Relaxed point defects in GeSi4C5 (I-4)

Each is one defect in a periodic cell, named by the atoms that it adds and removes. Nearby atoms may have rearranged, and its site needn't be the most stable one. Unless it was free, the lattice is the bulk crystal's, which may come from another functional.

One interstitial C atom (C41Ge8Si32, charge -1, atomic moments summing to 0.5 μB), loosely relaxed in r2SCAN+rVV10:
81
Lattice="-6.9452 6.9452 0 -6.9452 -6.9452 0 -6.9452 0 8.7876" pbc="T T T"
Ge -6.924 -0.001 0.004
C -9.696 -4.889 1.031
C -4.204 -2.015 1.026
C -11.157 -1.939 0.96
C -9.706 2.05 1.015
C -7.035 3.519 1.008
C -6.949 -3.447 1.07
C -8.382 -0.71 1.136
C -12.472 0.765 1.11
C -8.409 6.254 1.118
C -5.497 0.738 1.153
Ge -10.413 -3.364 2.064
Si -6.333 2.159 2.064
Si -9.052 -6.231 2.187
Si -7.641 -2.084 2.187
Si -4.843 -0.679 2.197
Si -11.826 -0.646 2.166
Si -9.043 0.711 2.171
Si -13.213 2.124 2.172
Ge -10.421 3.487 2.168
Si -7.648 4.886 2.174
C -12.055 -3.789 2.928
C -6.218 -1.433 3.232
C -13.223 -1.32 3.234
C -14.636 1.492 3.218
C -7.647 1.451 3.216
C -9.012 -2.729 3.323
C -3.428 -0.069 3.299
C -10.431 0.034 3.259
C -11.864 2.767 3.321
C -8.972 4.182 3.316
C -11.709 -4.405 4.135
Si -8.339 -4.148 4.376
Si -12.547 -2.713 4.362
Si -9.748 -1.339 4.365
Ge -6.92 0.01 4.379
Ge -13.924 0.069 4.377
Si -11.12 1.394 4.372
Si -8.313 2.787 4.362
Si -12.514 4.172 4.383
Si -9.693 5.52 4.394
Si -10.95 -5.837 4.617
C -11.155 -1.959 5.402
C -9.696 2.04 5.411
C -11.13 4.893 5.442
C -9.573 -4.951 5.523
C -13.926 -3.447 5.465
C -15.322 -0.717 5.54
C -8.388 -0.702 5.505
C -12.468 0.765 5.525
C -13.9 3.495 5.475
C -5.519 0.607 5.627
Si -13.176 -4.841 6.528
Ge -10.458 -3.466 6.494
Si -14.585 -2.092 6.575
Si -7.661 -2.079 6.566
Si -11.798 -0.652 6.56
Si -15.925 0.679 6.633
Si -9.043 0.705 6.56
Si -13.204 2.119 6.587
Ge -10.407 3.463 6.584
Si -11.803 6.191 6.635
C -13.165 -1.421 7.613
C -7.666 1.46 7.598
C -13.201 5.493 7.643
C -11.86 -4.178 7.693
C -15.928 -2.73 7.731
C -9.029 -2.727 7.675
C -17.351 0.017 7.668
C -10.427 0.031 7.669
C -14.58 1.439 7.666
C -11.86 2.767 7.734
Si -18.065 1.395 8.749
Si -15.315 2.816 8.721
Si -15.262 -4.155 8.756
Si -12.511 -2.768 8.751
Si -9.741 -1.359 8.754
Si -16.669 -1.337 8.758
Ge -6.963 0.019 8.758
Si -11.112 1.395 8.781
Si -12.544 4.179 8.769

One interstitial Ge atom (C40Ge9Si32, charge +4), relaxed in r2SCAN+rVV10:
81
Lattice="-6.9452 6.9452 0 -6.9452 -6.9452 0 -6.9452 0 8.7876" pbc="T T T"
C -9.714 -4.896 1.02
C -11.112 -2.064 1.02
C -4.185 -2.038 1.043
C -9.696 2.022 1.043
C -6.952 -3.433 1.068
C -8.381 -0.722 1.136
C -5.5 0.706 1.134
C -6.932 3.415 1.065
C -12.449 0.727 1.155
C -8.383 6.202 1.15
Si -9.254 -6.204 2.187
Ge -10.412 -3.479 2.202
Si -7.644 -2.071 2.195
Si -11.576 -0.76 2.189
Si -4.879 -0.712 2.181
Ge -13.889 -0.007 2.185
Si -9.004 0.692 2.183
Si -6.238 2.053 2.194
Si -13.134 2.306 2.193
Ge -10.41 3.465 2.172
Si -7.69 4.624 2.187
C -13.148 -1.444 3.223
C -6.226 -1.448 3.242
C -14.616 1.433 3.226
C -7.654 1.431 3.241
C -11.855 -4.197 3.333
C -8.972 -2.763 3.334
C -10.366 0.002 3.31
C -3.517 -0.018 3.309
C -11.826 2.769 3.358
C -8.996 4.166 3.356
Si -11.129 -5.57 4.408
Si -8.337 -4.137 4.42
Si -12.489 -2.83 4.422
Si -9.698 -1.393 4.409
Ge -6.94 -0.009 4.388
Si -11.088 1.378 4.39
Si -8.317 2.747 4.395
Si -12.506 4.181 4.399
Si -9.735 5.551 4.391
Ge -13.882 -0.008 4.652
C -9.691 -4.926 5.431
C -11.137 -2.036 5.431
C -9.694 2.031 5.433
C -11.127 4.901 5.434
C -13.891 -3.467 5.473
C -8.371 -0.733 5.543
C -5.512 0.718 5.542
C -13.88 3.452 5.474
C -15.366 -0.753 5.574
C -12.404 0.74 5.574
Si -13.186 -4.839 6.561
Ge -10.415 -3.484 6.582
Si -14.578 -2.126 6.609
Si -7.642 -2.125 6.56
Si -11.771 -0.71 6.602
Si -16.001 0.691 6.604
Si -9.059 0.684 6.554
Si -13.192 2.11 6.61
Ge -10.411 3.464 6.582
Si -11.768 6.244 6.553
C -13.16 -1.437 7.622
C -14.61 1.421 7.621
C -7.687 1.475 7.588
C -13.138 5.455 7.59
C -11.861 -4.203 7.734
C -15.923 -2.763 7.73
C -8.97 -2.759 7.73
C -17.374 -0.014 7.69
C -10.402 -0.003 7.689
C -11.848 2.749 7.73
Ge -6.943 -0.01 8.505
Si -9.761 -1.407 8.74
Si -18.015 1.387 8.744
Si -15.272 -4.158 8.773
Si -12.502 -2.767 8.757
Si -16.642 -1.387 8.768
Ge -13.885 -0.009 8.777
Si -11.131 1.369 8.765
Si -15.272 2.747 8.754
Si -12.5 4.139 8.775

One interstitial Ge atom (C40Ge9Si32, charge +2), loosely relaxed in r2SCAN+rVV10:
81
Lattice="-6.9452 6.9452 0 -6.9452 -6.9452 0 -6.9452 0 8.7876" pbc="T T T"
Si -8.36 -4.073 0.001
Si -9.698 -1.345 0.005
Ge -6.93 0.003 0.007
Si -4.153 1.355 0.016
Si -8.334 2.747 0
Si -5.527 4.08 0.006
C -9.673 -4.921 1.039
C -6.958 -3.465 1.093
C -11.061 -2.056 1.08
C -4.204 -2.044 1.055
Ge -13.362 -1.056 1.109
C -9.707 2.028 1.065
C -6.971 3.392 1.133
C -8.368 -0.705 1.163
C -5.491 0.712 1.158
C -12.421 0.751 1.176
C -8.439 6.181 1.201
Si -9.054 -6.245 2.22
Ge -10.37 -3.5 2.226
Si -7.632 -2.085 2.211
Si -4.847 -0.7 2.203
Si -8.991 0.712 2.207
Si -13.235 2.117 2.213
Si -6.23 2.056 2.229
Ge -10.475 3.447 2.196
Si -11.556 -0.689 2.34
Si -7.784 4.657 2.348
C -13.166 -1.438 3.284
C -6.22 -1.435 3.257
C -3.478 -0.008 3.306
C -14.621 1.43 3.25
C -7.65 1.446 3.277
C -11.892 2.745 3.349
C -11.836 -4.197 3.35
C -8.959 -2.747 3.369
C -10.314 0.042 3.386
C -9.09 4.137 3.433
Si -11.095 -5.567 4.402
Si -8.318 -4.17 4.406
Si -12.486 -2.786 4.397
Si -9.685 -1.396 4.447
Ge -13.903 0.01 4.419
Ge -6.935 -0.002 4.41
Si -11.136 1.407 4.413
Si -8.339 2.753 4.431
Si -12.528 4.168 4.403
Si -9.757 5.578 4.43
C -9.746 2.061 5.437
C -9.688 -4.911 5.451
C -13.894 -3.419 5.454
C -11.125 -2.033 5.451
C -15.34 -0.716 5.542
C -12.456 0.721 5.545
C -5.508 0.748 5.548
C -13.887 3.464 5.505
C -11.165 4.918 5.459
C -8.367 -0.713 5.58
Si -13.168 -4.756 6.51
Si -9.132 0.711 6.524
Ge -10.408 -3.479 6.593
Si -14.582 -2.069 6.587
Si -7.654 -2.124 6.588
Si -11.798 -0.697 6.591
Si -15.982 0.696 6.592
Si -13.203 2.085 6.601
Ge -10.422 3.497 6.6
Si -11.77 6.279 6.574
C -7.782 1.689 7.437
C -13.166 -1.433 7.64
C -14.61 1.428 7.644
C -13.161 5.508 7.601
C -11.868 -4.19 7.738
C -15.94 -2.694 7.728
C -17.365 0.011 7.695
C -10.411 -0.007 7.696
C -11.84 2.721 7.741
C -8.973 -2.764 7.754
Ge -7.098 0.271 8.328
Si -12.523 -2.775 8.784
Si -9.747 -1.407 8.781
Si -18.041 1.384 8.77

One interstitial Ge atom (C40Ge9Si32, charge +3, atomic moments summing to 0.3 μB), loosely relaxed in r2SCAN+rVV10:
81
Lattice="-6.9452 6.9452 0 -6.9452 -6.9452 0 -6.9452 0 8.7876" pbc="T T T"
C -9.721 -4.892 1.014
C -11.114 -2.058 1.026
C -4.19 -2.044 1.042
C -9.688 2.025 1.043
C -6.956 -3.428 1.058
C -8.381 -0.719 1.135
C -12.438 0.75 1.147
C -5.503 0.709 1.136
C -6.932 3.422 1.074
C -8.4 6.204 1.151
Si -9.261 -6.218 2.164
Ge -10.412 -3.478 2.2
Si -7.646 -2.075 2.187
Si -11.586 -0.753 2.194
Si -4.875 -0.711 2.177
Ge -13.877 -0.021 2.178
Si -9 0.696 2.181
Si -6.24 2.058 2.198
Si -13.118 2.304 2.163
Ge -10.417 3.462 2.17
Si -7.688 4.637 2.198
C -6.227 -1.449 3.239
C -14.611 1.426 3.199
C -7.654 1.432 3.245
C -11.855 -4.198 3.338
C -8.968 -2.768 3.331
C -13.145 -1.452 3.258
C -10.362 0.002 3.311
C -3.516 -0.022 3.309
C -11.828 2.766 3.357
C -8.998 4.163 3.361
Si -11.125 -5.573 4.408
Si -8.328 -4.154 4.405
Si -12.486 -2.833 4.445
Si -9.694 -1.398 4.411
Ge -6.939 -0.009 4.389
Si -11.091 1.378 4.392
Si -8.318 2.748 4.404
Si -12.508 4.176 4.398
Si -9.736 5.549 4.395
Ge -13.873 -0.036 4.663
C -9.684 -4.931 5.425
C -11.122 -2.037 5.436
C -9.699 2.032 5.433
C -11.133 4.901 5.436
C -13.894 -3.475 5.482
C -8.369 -0.732 5.543
C -5.51 0.716 5.541
C -13.884 3.451 5.471
C -15.369 -0.76 5.58
C -12.402 0.737 5.576
Si -13.186 -4.839 6.556
Ge -10.405 -3.484 6.572
Si -14.578 -2.129 6.607
Si -7.642 -2.124 6.56
Si -11.768 -0.71 6.596
Si -16 0.688 6.599
Si -9.061 0.685 6.551
Si -13.192 2.109 6.605
Ge -10.417 3.466 6.581
Si -11.77 6.245 6.557
C -13.158 -1.438 7.621
C -14.609 1.422 7.619
C -7.69 1.482 7.581
C -13.143 5.463 7.596
C -11.855 -4.2 7.721
C -15.928 -2.759 7.73
C -8.969 -2.758 7.736
C -17.374 -0.008 7.692
C -10.403 -0.001 7.685
C -11.856 2.754 7.735
Ge -6.953 0.002 8.517
Si -9.768 -1.401 8.746
Si -18.014 1.402 8.746
Si -15.279 -4.153 8.773
Si -12.502 -2.774 8.756
Si -16.646 -1.384 8.772
Ge -13.886 -0.008 8.777
Si -11.131 1.369 8.767
Si -15.266 2.749 8.76
Si -12.505 4.15 8.784

One interstitial Ge atom (C40Ge9Si32, charge +1, atomic moments summing to 0.6 μB), loosely relaxed in r2SCAN+rVV10:
81
Lattice="-6.9452 6.9452 0 -6.9452 -6.9452 0 -6.9452 0 8.7876" pbc="T T T"
Si -8.347 -4.134 0.003
Si -5.594 -2.773 0.009
Si -9.7 -1.371 0.016
Si -2.825 -1.414 0.031
Ge -6.942 0.002 0.02
Si -4.154 1.348 0.029
Si -8.314 2.764 0.018
Si -5.524 4.101 0.052
Ge -6.789 6.087 0.802
C -9.678 -4.939 1.059
C -6.965 -3.482 1.101
C -11.09 -2.058 1.073
C -4.236 -2.058 1.07
C -9.687 2.037 1.069
C -6.96 3.424 1.148
C -8.374 -0.721 1.171
C -12.398 0.745 1.215
C -5.501 0.709 1.173
C -8.572 6.092 1.335
Si -9.075 -6.265 2.247
Ge -10.382 -3.497 2.221
Si -7.64 -2.1 2.217
Si -11.731 -0.73 2.247
Si -4.859 -0.706 2.221
Si -9.033 0.685 2.214
Si -13.233 2.108 2.227
Si -6.245 2.061 2.238
Ge -10.467 3.45 2.211
Si -7.732 4.687 2.38
C -6.227 -1.451 3.268
C -13.181 -1.435 3.272
C -10.396 -0.005 3.329
C -3.499 -0.007 3.334
C -14.627 1.423 3.26
C -7.675 1.431 3.276
C -11.846 -4.19 3.357
C -8.968 -2.754 3.372
C -11.886 2.733 3.361
C -9.078 4.12 3.439
Si -11.1 -5.56 4.402
Si -8.318 -4.169 4.412
Si -12.492 -2.758 4.381
Si -9.709 -1.384 4.422
Ge -13.895 0.001 4.419
Ge -6.951 -0.013 4.405
Si -11.131 1.368 4.409
Si -8.368 2.74 4.431
Si -12.524 4.156 4.413
Si -9.748 5.563 4.427
C -13.917 -3.376 5.415
C -9.69 -4.904 5.461
C -11.134 -2.029 5.452
C -15.343 -0.71 5.544
C -5.52 0.755 5.521
C -9.736 2.012 5.463
C -13.887 3.464 5.519
C -11.147 4.901 5.46
C -8.377 -0.729 5.575
C -12.458 0.717 5.561
Si -13.194 -4.673 6.441
Ge -10.394 -3.454 6.597
Si -14.6 -2.062 6.595
Si -7.653 -2.115 6.605
Si -11.798 -0.698 6.604
Si -15.964 0.701 6.596
Si -9.081 0.68 6.589
Si -13.193 2.089 6.619
Ge -10.419 3.463 6.612
Si -11.736 6.261 6.571
C -7.754 1.634 7.481
C -13.179 -1.433 7.647
C -13.131 5.437 7.614
C -11.86 -4.151 7.722
C -15.935 -2.727 7.74
C -17.318 0.001 7.697
C -10.413 -0.023 7.721
C -14.604 1.438 7.658
C -8.969 -2.753 7.774
C -11.841 2.72 7.767
Ge -13.253 -6.356 8.014
Si -18.002 1.394 8.772

One C vacancy (C79Ge16Si64, charge +2), relaxed in r2SCAN+rVV10:
159
Lattice="6.9452 -6.9452 -8.7876 -6.9452 -6.9452 -8.7876 6.9452 6.9452 -8.7876" pbc="T T T"
C 6.215 -5.524 -23.115
Si 4.166 -8.325 -21.968
Si 5.561 -4.151 -21.956
C 2.745 -8.98 -20.92
C 4.198 -4.914 -20.921
C 6.95 -3.477 -20.873
C 5.508 -7.673 -20.82
Si 2.096 -7.633 -19.775
Si 4.851 -6.255 -19.772
Si 7.64 -4.848 -19.76
Ge 3.475 -3.472 -19.771
Si 6.264 -2.097 -19.767
C 3.473 -6.944 -18.675
C 6.222 -5.508 -18.724
C 7.678 -1.439 -18.724
C 2.022 -11.146 -18.619
C 2.039 -4.199 -18.624
C 8.988 -4.199 -18.622
C 4.916 -2.749 -18.625
Si 1.383 -9.711 -17.58
Si 4.166 -8.313 -17.572
Si 2.784 -5.571 -17.571
Si 5.58 -4.163 -17.578
Si 1.373 -2.797 -17.579
Si 8.333 -2.782 -17.577
Si 4.185 -1.384 -17.572
Si 11.12 -1.375 -17.578
Ge 0.018 0.007 -17.562
Ge 6.954 -0.003 -17.577
C 0.001 -10.421 -16.491
C 2.747 -8.977 -16.528
C 4.202 -4.906 -16.531
C 0.005 -3.476 -16.475
C 6.954 -3.47 -16.477
C 2.749 -2.029 -16.541
C 9.71 -2.031 -16.525
C 5.507 -7.667 -16.427
C 1.439 -6.221 -16.427
C 5.513 -0.726 -16.427
C 12.484 -0.715 -16.413
C 8.384 0.724 -16.426
Ge 3.474 -10.403 -15.383
Si -0.699 -9.027 -15.364
Si 2.1 -7.629 -15.379
Si 4.853 -6.253 -15.379
Si 0.693 -4.856 -15.372
Si 7.641 -4.85 -15.376
Ge 3.486 -3.49 -15.366
Si -0.692 -2.113 -15.375
Si 6.266 -2.099 -15.375
Si 9.045 -0.692 -15.383
Si 4.861 0.684 -15.386
Si 11.78 0.69 -15.382
Si 0.613 -11.692 -15.302
Si 2.143 -0.811 -15.308
C 2.038 -11.167 -14.254
C 0.727 -8.386 -14.331
C 3.476 -6.944 -14.278
C -0.722 -5.512 -14.328
C 6.223 -5.505 -14.33
C 0.716 -1.432 -14.33
C 7.675 -1.437 -14.329
C 3.461 0.014 -14.298
C 10.42 -0.003 -14.278
C 6.216 1.439 -14.33
C -2.035 -9.697 -14.23
C 2.04 -4.198 -14.227
C 8.984 -4.198 -14.229
C -2.031 -2.751 -14.229
C 4.914 -2.744 -14.231
Si 1.372 -9.721 -13.181
Si -2.783 -8.321 -13.179
Si 4.166 -8.319 -13.178
Ge 0.004 -6.944 -13.179
Si 2.791 -5.574 -13.17
Si -1.371 -4.167 -13.188
Si 5.574 -4.166 -13.183
Si 1.386 -2.797 -13.17
Si 8.323 -2.784 -13.188
Si 4.167 -1.39 -13.17
Ge 0.001 -0.002 -13.162
Ge 6.947 0 -13.183
Si 2.779 1.374 -13.165
Si 9.725 1.375 -13.179
Si 5.569 2.786 -13.183
C -4.197 -8.984 -12.134
C 2.751 -8.988 -12.139
C -2.746 -4.913 -12.133
C 4.21 -4.911 -12.123
C 0.001 -3.474 -12.083
C 6.947 -3.473 -12.082
C 2.749 -2.034 -12.131
C 4.197 2.034 -12.136
C 6.948 3.478 -12.076
C -1.436 -7.676 -12.032
C 5.514 -7.671 -12.03
C 1.442 -6.223 -12.031
C 5.505 -0.723 -12.037
C 1.439 0.724 -12.03
C 8.382 0.725 -12.033
Si -4.85 -7.638 -11.006
Si 2.101 -7.639 -10.989
Si -2.076 -6.251 -11.003
Si 4.854 -6.266 -10.983
Si 0.697 -4.852 -10.981
Si 7.634 -4.852 -10.997
Ge -3.457 -3.464 -10.999
Ge 3.473 -3.477 -10.98
Si -0.687 -2.097 -10.979
Si 6.253 -2.099 -10.982
Si 2.098 -0.692 -10.978
Si 4.848 0.69 -10.985
Si 7.636 2.096 -10.981
Ge 3.476 3.472 -10.981
Si 6.253 4.854 -10.976
C -3.473 -6.962 -9.89
C 3.481 -6.948 -9.884
C -0.726 -5.508 -9.935
C 6.243 -5.505 -9.915
C 0.724 -1.439 -9.935
C 7.668 -1.439 -9.938
C 3.474 -0.002 -9.886
C 6.222 1.436 -9.938
C 7.692 5.523 -9.916
C 2.035 -4.2 -9.834
C -2.039 -2.747 -9.835
C 4.909 -2.748 -9.835
C 4.919 4.198 -9.833
Si -4.061 -5.526 -8.896
Si 2.781 -5.571 -8.784
Si -1.367 -4.157 -8.801
Si 5.554 -4.161 -8.793
Si 1.374 -2.784 -8.79
Si 4.158 -1.377 -8.783
Ge 0.003 0.001 -8.785
Ge 6.945 0.001 -8.786
Si 2.785 1.374 -8.781
Si 5.57 2.776 -8.789
C -2.77 -4.92 -7.73
C 4.198 -4.912 -7.737
C -0.008 -3.476 -7.687
C 2.743 -2.039 -7.738
C 4.202 2.032 -7.738
C 5.508 -0.73 -7.641
C 1.44 0.724 -7.638
Si 0.69 -4.851 -6.588
Ge 3.466 -3.473 -6.59
Si -0.69 -2.092 -6.589
Si 2.095 -0.691 -6.595
Si 4.849 0.688 -6.592
Ge 3.475 3.468 -6.592
C 0.725 -1.439 -5.542
C 3.474 -0.004 -5.492
C 2.033 -4.2 -5.441
C -2.038 -2.748 -5.444
Si 1.375 -2.783 -4.399
Ge 0.001 0 -4.4
Si 2.784 1.374 -4.398
C 1.44 0.725 -3.248
